Relaxed point defects in KInGe4Se6S4 (C2221)

Each is one defect in a periodic cell, named by the atoms that it adds and removes. Nearby atoms may have rearranged, and its site needn't be the most stable one. Unless it was free, the lattice is the bulk crystal's, which may come from another functional.

In in place of one Se atom (Ge16In5K4S16Se23, charge -3), loosely relaxed in r2SCAN+rVV10:
64
Lattice="12.2817 0 0 0 -14.2094 0 6.1409 -7.1047 -10.7052" pbc="T T T"
Se 7.649 -7.109 -10.681
Ge 17.93 -15.967 -10.378
Ge 11.648 -8.731 -10.251
Se 7.089 -17.777 -10.151
Se 12.884 -10.851 -10.202
S 16.701 -11.963 -9.3
Se 16.611 -6.208 -9.13
S 10.518 -19.305 -9.05
Ge 15.476 -13.817 -8.981
Se 10.168 -13.48 -9.048
Ge 9.192 -6.838 -8.856
S 16.644 -15.692 -8.592
S 10.052 -8.857 -8.512
In 12.183 -12.121 -8.105
K 6.721 -9.59 -8.084
In 6.198 -18.928 -7.974
K 11.852 -16.362 -8.02
S 14.134 -8.498 -7.726
Ge 15.317 -6.645 -7.256
Se 14.07 -13.701 -7.156
S 8.176 -15.844 -7.075
Se 7.847 -6.462 -6.978
Ge 9.357 -13.919 -6.866
S 14.055 -4.833 -6.931
S 8.057 -12.129 -6.48
Se 11.615 -10.797 -5.908
Ge 12.832 -8.831 -5.912
Se 5.25 -17.824 -5.826
Se 11.254 -14.092 -5.531
Se 4.541 -7.142 -5.497
Se 11.339 -7.061 -5.504
Ge 6.773 -16.107 -5.315
Se 5.287 -14.26 -5.147
Ge 12.819 -5.279 -5.104
Se 11.411 -3.445 -4.9
Se 5.37 -10.559 -4.832
Ge 6.74 -12.462 -4.677
S 14.052 -9.23 -4.053
Ge 9.044 -14.577 -3.759
Se 14.15 -14.832 -3.735
Se 7.991 -7.86 -3.708
Ge 3.015 -7.43 -3.695
S 14.18 -5.524 -3.351
S 7.727 -2.432 -3.402
S 7.927 -12.578 -2.818
In 12.268 -2.152 -2.797
K 12.375 -12.048 -2.728
In 6.125 -9.403 -2.631
K 5.972 -4.949 -2.618
S 10.447 -5.624 -2.247
S 4.027 -12.525 -2.015
Se 10.473 -14.816 -1.789
Ge 3.096 -14.518 -1.772
Se 4.237 -7.745 -1.763
Ge 9.313 -7.516 -1.841
S 10.571 -9.339 -1.51
S 4.279 -2.15 -1.473
Se 0.848 -3.469 -0.677
Ge 11.739 -5.31 -0.456
Ge 5.644 -12.594 -0.318
Se 6.582 -10.322 -0.313
In 7.916 -0.149 -0.156
Se 7.83 -7.076 -0.077
Se 0.972 -7.069 -0.047

In in place of one Se atom (Ge16In5K4S16Se23, charge +2, atomic moments summing to 0.6 μB), loosely relaxed in r2SCAN+rVV10:
64
Lattice="12.2817 0 0 0 -14.2094 0 6.1409 -7.1047 -10.7052" pbc="T T T"
Ge 11.56 -8.534 -10.479
Se 13.18 -10.259 -10.328
Ge 17.764 -16 -10.231
Se 6.976 -17.804 -10.131
S 16.456 -12.013 -9.371
Se 10.364 -13.269 -9.175
S 10.37 -19.3 -9.055
Se 16.644 -6.399 -8.971
Ge 15.284 -13.858 -8.947
Ge 9.059 -6.887 -8.87
S 10.312 -8.707 -8.641
S 16.438 -15.714 -8.451
In 12.284 -11.698 -8.275
In 6.28 -18.953 -7.959
K 12.189 -16.342 -7.952
K 5.849 -9.524 -7.921
S 8.113 -15.625 -7.554
S 14.197 -8.482 -7.604
Ge 9.197 -13.686 -7.207
Se 14.003 -13.324 -7.107
Se 7.756 -6.651 -6.979
Ge 15.346 -6.67 -7.022
S 7.938 -11.903 -6.738
S 14.169 -4.811 -6.738
Se 11.486 -10.661 -6.014
Se 5.444 -17.814 -5.816
Ge 12.876 -8.827 -5.817
Ge 6.841 -15.945 -5.741
Se 10.815 -14.105 -5.48
Se 11.393 -7.065 -5.407
Se 5.269 -14.262 -5.287
Se 4.64 -7.133 -5.314
Ge 6.693 -12.45 -4.954
Ge 12.925 -5.354 -4.933
Se 11.458 -3.537 -4.776
Se 5.216 -10.694 -4.682
S 14.127 -9.362 -4.024
S 8.093 -16.393 -3.917
Se 13.998 -14.814 -3.739
Ge 9.297 -14.544 -3.736
Se 7.966 -8.162 -3.649
Ge 3.072 -7.57 -3.547
S 8.135 -12.703 -3.215
S 1.96 -5.659 -3.143
K 12.327 -11.811 -2.785
In 12.405 -2.369 -2.697
K 6.24 -4.991 -2.623
In 6.123 -9.601 -2.501
S 10.267 -5.734 -2.241
S 4.187 -12.689 -2.015
Se 10.545 -14.726 -1.76
Ge 2.973 -14.546 -1.815
Ge 9.177 -7.628 -1.753
Se 4.256 -8 -1.575
S 4.311 -2.096 -1.597
S 10.385 -9.454 -1.316
Ge 11.574 -5.399 -0.454
Se 0.701 -3.52 -0.501
In 8.564 -13.481 -0.273
Se 6.943 -11.089 -0.302
Ge 5.356 -12.929 -0.131
Se 7.596 -7.202 -0.013
Se 0.81 -7.13 -0.006
Se 1.434 -0.04 -0.014

In in place of one Se atom (Ge16In5K4S16Se23, charge -2, atomic moments summing to 0.6 μB), loosely relaxed in r2SCAN+rVV10:
64
Lattice="12.2817 0 0 0 -14.2094 0 6.1409 -7.1047 -10.7052" pbc="T T T"
Ge 17.891 -15.969 -10.33
Ge 11.608 -8.772 -10.271
Se 12.898 -10.859 -10.2
Se 7.062 -17.774 -10.125
S 16.657 -11.98 -9.254
S 10.55 -19.316 -9.079
Se 10.25 -13.456 -9.065
Se 16.593 -6.239 -9.116
Ge 15.422 -13.824 -8.954
Ge 9.212 -6.844 -8.873
S 16.587 -15.694 -8.55
S 10.043 -8.875 -8.524
In 12.222 -12.05 -8.07
K 6.58 -9.474 -8.08
In 6.193 -18.971 -7.972
K 11.898 -16.381 -8.041
S 14.107 -8.507 -7.709
S 8.106 -15.795 -7.24
Ge 15.302 -6.658 -7.237
Se 14.085 -13.635 -7.083
Ge 9.242 -13.868 -7.003
Se 7.886 -6.454 -6.984
S 14.047 -4.839 -6.935
S 7.978 -12.073 -6.595
Se 11.574 -10.777 -5.878
Ge 12.829 -8.827 -5.872
Se 5.289 -17.84 -5.807
Se 4.547 -7.13 -5.489
Se 11.313 -7.078 -5.472
Ge 6.77 -16.067 -5.447
Se 10.982 -14.118 -5.447
Se 5.288 -14.247 -5.165
Ge 12.81 -5.301 -5.113
Se 11.417 -3.458 -4.892
Se 5.363 -10.554 -4.812
Ge 6.742 -12.442 -4.746
S 14.064 -9.24 -4.031
Se 14.154 -14.85 -3.735
Ge 9.155 -14.569 -3.684
Se 7.981 -7.839 -3.688
Ge 3.006 -7.416 -3.698
S 7.888 -16.578 -3.594
S 14.154 -5.526 -3.346
S 8.029 -12.608 -2.941
In 12.327 -2.221 -2.777
K 12.495 -11.993 -2.649
In 6.106 -9.374 -2.616
K 6.083 -4.924 -2.627
S 10.422 -5.62 -2.202
S 4.124 -12.592 -2.041
Se 10.545 -14.832 -1.77
Ge 3.133 -14.556 -1.787
Se 4.232 -7.713 -1.765
Ge 9.291 -7.517 -1.811
S 10.547 -9.334 -1.471
S 4.274 -2.222 -1.498
Se 0.834 -3.479 -0.613
Se 6.654 -10.36 -0.353
Ge 11.71 -5.315 -0.407
Ge 5.702 -12.621 -0.314
In 7.902 -0.22 -0.078
Se 1.541 -14.21 -0.004
Se 0.935 -7.076 -0.005
Se 7.788 -7.081 -0.047

In in place of one K atom (Ge16In5K3S16Se24, charge +2), loosely relaxed in r2SCAN+rVV10:
64
Lattice="12.2817 0 0 0 -14.2094 0 6.1409 -7.1047 -10.7052" pbc="T T T"
Se 13.883 -14.221 -10.603
Ge 17.771 -12.369 -10.628
Se 6.739 -10.304 -10.634
Se 7.05 -14.131 -10.46
Ge 11.812 -8.876 -10.413
Ge 17.809 -15.948 -10.256
Se 6.816 -17.923 -10.212
Se 13.199 -10.731 -10.184
S 10.446 -19.161 -9.272
Se 10.59 -13.624 -9.205
Ge 9.328 -6.862 -9.052
Se 16.711 -6.881 -8.894
S 16.545 -12.071 -8.802
Ge 15.317 -13.937 -8.725
S 10.467 -8.701 -8.63
S 16.435 -15.867 -8.497
In 6.15 -19.13 -8.035
K 12.266 -16.509 -8.043
In 12.286 -11.959 -8.046
In 6.138 -8.925 -8.047
S 8.14 -15.87 -7.575
S 14.109 -8.713 -7.44
Ge 9.256 -13.938 -7.342
S 8.036 -12.071 -7.26
Se 7.851 -6.898 -7.17
Ge 15.238 -6.869 -7.008
Se 13.958 -13.643 -6.881
S 14.114 -4.963 -6.805
Se 5.477 -17.933 -5.857
Se 11.378 -10.745 -5.901
Ge 6.761 -15.953 -5.819
Ge 12.759 -8.888 -5.662
Se 5.243 -14.134 -5.615
Se 10.693 -14.222 -5.462
Ge 6.802 -12.37 -5.438
Se 5.561 -10.304 -5.445
Se 11.348 -7.041 -5.278
Se 4.494 -7.074 -5.225
Ge 12.907 -5.319 -4.893
Se 11.504 -3.472 -4.69
S 7.851 -16.253 -3.885
S 14.008 -9.321 -3.842
Se 14.112 -15.131 -3.696
Ge 9.115 -14.436 -3.704
Se 8.089 -7.552 -3.653
S 8.007 -12.48 -3.545
Ge 2.944 -7.506 -3.449
S 1.912 -5.554 -3.078
In 6.267 -9.272 -2.903
K 12.286 -12.016 -2.795
K 6.097 -4.914 -2.559
In 12.16 -2.175 -2.477
S 4.216 -12.649 -2.284
Ge 3.188 -14.601 -1.911
S 10.411 -5.366 -1.808
Se 10.321 -14.695 -1.707
Se 4.298 -8.061 -1.665
Ge 9.309 -7.325 -1.663
S 10.575 -9.141 -1.486
S 4.418 -2.201 -1.527
Se 6.924 -10.568 -0.687
Ge 5.514 -12.411 -0.477
Se 1.648 -14.183 -0.127
Se 7.078 -14.13 -0.094

In in place of one K atom (Ge16In5K3S16Se24, charge +1, atomic moments summing to 0.7 μB), relaxed in r2SCAN+rVV10:
64
Lattice="12.2817 0 0 0 -14.2094 0 6.1409 -7.1047 -10.7052" pbc="T T T"
Se 7.037 -14.167 -10.59
Se 13.856 -14.232 -10.645
Ge 11.755 -8.881 -10.375
Ge 17.803 -15.959 -10.321
Se 6.868 -17.879 -10.23
Se 13.15 -10.734 -10.181
S 10.472 -19.134 -9.264
Se 10.515 -13.58 -9.142
S 16.592 -12.063 -8.977
Ge 9.301 -6.795 -9.009
Se 16.665 -6.635 -8.95
Ge 15.349 -13.901 -8.82
S 10.419 -8.664 -8.591
S 16.461 -15.83 -8.541
In 6.148 -19.031 -8.038
K 12.274 -16.462 -8.046
In 12.286 -11.973 -8.044
In 6.154 -8.844 -8.049
S 8.11 -15.828 -7.536
S 14.159 -8.673 -7.477
Ge 9.217 -13.896 -7.25
S 7.981 -12.055 -7.089
Ge 15.272 -6.801 -7.051
Se 7.905 -6.639 -7.113
Se 14.032 -13.604 -6.942
S 14.095 -4.934 -6.808
Se 11.429 -10.747 -5.9
Se 5.427 -17.885 -5.843
Ge 6.766 -15.959 -5.757
Ge 12.814 -8.888 -5.702
Se 5.253 -14.167 -5.485
Se 10.717 -14.235 -5.427
Se 4.524 -7.089 -5.267
Se 11.36 -7.078 -5.308
Ge 6.794 -12.401 -5.228
Se 5.491 -10.433 -5.137
Ge 12.889 -5.331 -4.925
Se 11.501 -3.472 -4.767
S 7.908 -16.325 -3.861
S 14.035 -9.32 -3.862
Se 14.128 -15.04 -3.719
Se 7.998 -7.662 -3.668
Ge 9.165 -14.503 -3.645
Ge 2.977 -7.504 -3.485
S 8.066 -12.565 -3.391
S 1.913 -5.563 -3.124
K 12.3 -12.041 -2.781
In 6.187 -9.352 -2.799
K 6.081 -4.943 -2.572
In 12.237 -2.247 -2.569
S 4.215 -12.66 -2.236
S 10.357 -5.461 -1.97
Ge 3.156 -14.602 -1.874
Se 10.404 -14.797 -1.696
Ge 9.253 -7.397 -1.728
Se 4.276 -7.97 -1.634
S 10.516 -9.216 -1.511
S 4.387 -2.206 -1.506
Se 6.931 -10.583 -0.606
Ge 5.535 -12.435 -0.442
Se 0.665 -3.333 -0.234
Se 1.621 -14.202 -0.079
Se 7.069 -14.177 -0.065
Ge 11.633 -5.299 -0.137

In in place of one Ge atom (Ge15In5K4S16Se24, charge -3), relaxed in r2SCAN+rVV10:
64
Lattice="12.2817 0 0 0 -14.2094 0 6.1409 -7.1047 -10.7052" pbc="T T T"
Se 7.146 -14.189 -10.704
Se 13.12 -7.082 -10.633
Ge 17.921 -15.967 -10.383
Se 13.048 -10.78 -10.286
Ge 11.641 -8.909 -10.328
Se 6.936 -17.887 -10.201
S 16.721 -11.959 -9.3
S 10.578 -18.926 -9.076
Se 10.289 -13.52 -9.102
Se 16.575 -6.427 -9.108
Ge 15.476 -13.791 -8.987
In 9.24 -6.717 -8.725
S 16.603 -15.686 -8.619
S 10.359 -8.896 -8.541
K 12.146 -16.286 -8.055
In 12.195 -12.036 -8.135
K 6.318 -9.33 -8.094
In 6.068 -19.01 -7.987
S 14.22 -8.687 -7.522
Se 14.079 -13.609 -7.157
Ge 15.322 -6.771 -7.197
S 8.199 -15.887 -7.144
Ge 9.361 -13.948 -6.947
S 14.097 -4.934 -6.906
Se 7.698 -6.373 -6.769
S 8.05 -12.139 -6.72
Se 5.06 -17.72 -5.977
Se 11.65 -10.867 -5.839
Ge 12.843 -8.885 -5.77
Se 11.227 -14.089 -5.551
Se 11.374 -7.061 -5.455
Ge 6.701 -16.108 -5.441
Se 4.543 -7.165 -5.387
Se 5.294 -14.195 -5.281
Ge 12.888 -5.297 -5.045
Ge 6.828 -12.45 -4.852
Se 5.419 -10.563 -4.904
Se 11.576 -3.386 -4.917
S 13.989 -9.27 -3.862
Ge 8.988 -14.682 -3.815
Se 14.155 -14.807 -3.707
Se 8.036 -7.821 -3.731
Ge 3.015 -7.505 -3.601
S 7.533 -2.451 -3.49
S 1.939 -5.562 -3.263
S 8.056 -12.567 -3.048
K 5.893 -5.001 -2.853
K 11.983 -12.187 -2.671
In 6.21 -9.426 -2.72
In 12.218 -2.085 -2.713
S 10.475 -5.568 -2.22
S 4.189 -12.561 -2.022
Ge 9.33 -7.456 -1.85
Se 10.274 -14.953 -1.751
Ge 3.049 -14.477 -1.725
Se 4.311 -7.867 -1.707
S 10.593 -9.266 -1.548
S 4.303 -2.101 -1.504
Se 0.858 -3.427 -0.62
Se 6.91 -10.464 -0.445
Ge 11.792 -5.305 -0.433
Ge 5.522 -12.346 -0.226
Se 7.818 -7.068 -0.085
Se 1.461 -14.19 -0.025

In in place of one Ge atom (Ge15In5K4S16Se24, charge -1), relaxed in r2SCAN+rVV10:
64
Lattice="12.2817 0 0 0 -14.2094 0 6.1409 -7.1047 -10.7052" pbc="T T T"
Se 7.065 -14.225 -10.702
Se 13.144 -7.093 -10.66
Ge 17.837 -15.995 -10.33
Se 13.146 -10.765 -10.271
Ge 11.69 -8.93 -10.342
Se 6.916 -17.871 -10.135
S 10.555 -18.917 -9.194
S 16.659 -12.03 -9.202
Se 10.43 -13.496 -9.073
Se 16.519 -6.368 -9.069
Ge 15.392 -13.838 -8.92
In 9.273 -6.742 -8.764
S 16.495 -15.749 -8.561
S 10.405 -8.915 -8.569
K 12.325 -16.418 -8.12
In 12.277 -11.895 -8.092
K 6.142 -9.232 -8.072
In 6.097 -19.071 -7.953
S 8.027 -15.752 -7.508
S 14.21 -8.691 -7.48
Ge 9.158 -13.847 -7.166
Ge 15.29 -6.76 -7.151
Se 14.089 -13.508 -7.04
S 7.936 -12.008 -6.879
Se 7.748 -6.433 -6.787
S 14.055 -4.934 -6.843
Se 5.222 -17.752 -5.863
Se 11.596 -10.853 -5.787
Ge 6.691 -15.954 -5.723
Ge 12.866 -8.904 -5.706
Se 5.219 -14.159 -5.358
Se 10.698 -14.223 -5.391
Se 11.352 -7.122 -5.389
Se 4.532 -7.097 -5.343
Ge 6.747 -12.411 -5.013
Ge 12.849 -5.342 -4.994
Se 5.381 -10.528 -4.888
Se 11.487 -3.462 -4.855
S 7.909 -16.394 -3.886
S 14.043 -9.274 -3.825
Se 14.192 -14.951 -3.748
Se 7.999 -7.779 -3.685
Ge 9.164 -14.575 -3.601
Ge 3.011 -7.457 -3.553
S 8.068 -12.662 -3.231
S 1.883 -5.555 -3.199
In 6.154 -9.361 -2.694
K 6.115 -4.904 -2.733
In 12.322 -2.234 -2.697
K 12.422 -12.102 -2.58
S 4.222 -12.65 -2.118
S 10.377 -5.576 -2.141
Ge 3.104 -14.57 -1.776
Ge 9.269 -7.486 -1.778
Se 10.437 -14.903 -1.696
Se 4.305 -7.802 -1.656
S 10.517 -9.309 -1.493
S 4.389 -2.174 -1.536
Se 7.032 -10.607 -0.608
Se 0.772 -3.448 -0.5
Ge 11.707 -5.342 -0.362
Ge 5.529 -12.382 -0.307
Se 1.516 -14.25 -0.086
Se 7.736 -7.115 -0.003

One K vacancy (Ge32In8K7S32Se48, charge -1), relaxed in r2SCAN+rVV10:
127
Lattice="-12.2817 0 10.7052 -12.2817 0 -10.7052 0 -14.2094 10.7052" pbc="T T T"
K -12.281 -2.184 -8.026
Se -13.863 -0.005 -5.358
Se -7.049 -0.001 -5.344
Ge -11.687 -5.332 -4.989
Se -13.058 -3.454 -4.851
S -16.629 -2.185 -3.852
Se -10.445 -0.698 -3.686
Ge -15.385 -0.36 -3.558
S -10.361 -5.55 -3.201
In -12.271 -2.284 -2.654
S -14.209 -5.537 -2.123
Ge -15.31 -7.452 -1.788
Ge -21.457 -0.361 -1.792
Ge -9.176 -0.347 -1.776
Se -14.125 -0.701 -1.65
S -14.066 -9.278 -1.506
S -20.213 -2.186 -1.496
S -7.921 -2.171 -1.504
Se -11.514 -3.441 -0.469
Ge -12.893 -5.304 -0.32
Se -16.843 -7.115 0.003
Se -11.385 -7.09 0.014
Se -22.979 -0.004 0.008
Se -17.512 -0.007 0.006
Se -10.709 -0.026 0.005
Se -5.224 0 -0.007
Ge -12.876 -8.871 0.36
Ge -19.02 -1.78 0.363
Ge -6.736 -1.765 0.363
Se -11.505 -10.755 0.491
Se -17.648 -3.66 0.496
Se -5.351 -3.639 0.503
S -14.069 -4.927 1.553
Se -14.118 -13.516 1.654
Se -20.269 -6.403 1.657
Se -7.962 -6.447 1.662
Ge -15.3 -6.75 1.789
S -14.215 -8.68 2.138
S -8.053 -1.564 2.147
S -20.345 -1.559 2.15
In -12.279 -11.942 2.677
K -18.443 -9.304 2.651
K -6.123 -9.305 2.704
In -18.413 -4.848 2.686
In -6.146 -4.848 2.667
S -10.345 -8.681 3.216
S -16.507 -1.565 3.204
S -4.217 -1.559 3.203
Ge -15.394 -13.857 3.559
Ge -21.539 -6.751 3.562
Ge -9.261 -6.75 3.565
Se -10.441 -13.515 3.7
Se -16.599 -6.448 3.691
Se -4.292 -6.405 3.696
S -16.635 -12.031 3.846
S -10.492 -4.928 3.803
S -22.777 -4.923 3.854
Se -19.207 -3.639 4.849
Se -13.054 -10.757 4.861
Se -6.91 -3.658 4.856
Ge -11.681 -8.875 4.995
Ge -17.82 -1.767 4.992
Ge -5.539 -1.779 4.992
Se -13.174 -7.095 5.341
Se -13.851 -0.029 5.348
Se -7.046 -0.007 5.35
Se -20.007 -7.106 5.352
Se -7.718 -7.115 5.351
Se -0.905 -7.108 5.359
Ge -17.825 -12.443 5.708
Ge -5.536 -12.442 5.715
Ge -11.67 -5.306 5.674
Se -13.046 -3.442 5.825
Se -19.204 -10.568 5.854
Se -6.922 -10.57 5.856
S -22.771 -9.289 6.86
S -10.492 -9.28 6.862
S -16.637 -2.172 6.861
Se -16.582 -7.797 7.01
Se -4.296 -7.802 7.008
Se -10.433 -0.701 7.005
Ge -21.537 -7.459 7.144
Ge -9.25 -7.452 7.141
Ge -15.382 -0.348 7.131
S -16.497 -12.657 7.493
S -4.216 -12.654 7.507
S -10.354 -5.539 7.477
In -18.421 -9.368 8.03
In -6.139 -9.37 8.03
K -18.422 -4.899 8.028
K -6.14 -4.933 8.028
In -12.286 -2.285 8.008
K -12.253 -12.038 8.054
S -20.346 -12.657 8.569
S -8.059 -12.653 8.556
S -14.2 -5.552 8.557
Ge -15.307 -7.461 8.916
Se -14.112 -0.698 9.042
Se -20.261 -7.796 9.05
Se -7.981 -7.801 9.052
S -14.073 -9.292 9.202
Se -17.638 -10.567 10.208
Se -5.354 -10.567 10.205
Se -11.502 -3.455 10.207
Ge -6.738 -12.441 10.347
Ge -12.872 -5.334 10.342
Ge -19.016 -12.444 10.352
Se -16.837 -7.105 10.707
Se -11.372 -7.109 10.7
Ge -12.874 -8.887 11.061
Se -11.489 -10.749 11.207
S -7.934 -12.05 12.199
S -20.205 -12.031 12.214
S -14.064 -4.925 12.204
Se -14.169 -13.423 12.331
Ge -21.448 -13.856 12.5
Ge -9.193 -13.876 12.509
Ge -15.304 -6.751 12.496
S -14.2 -8.663 12.849
In -12.28 -11.975 13.381
S -10.364 -8.661 13.914
Ge -15.366 -13.878 14.253
Se -10.39 -13.421 14.432
S -16.625 -12.052 14.565
Se -13.073 -10.748 15.555
Ge -11.687 -8.887 15.704
K -12.308 -12.038 18.709
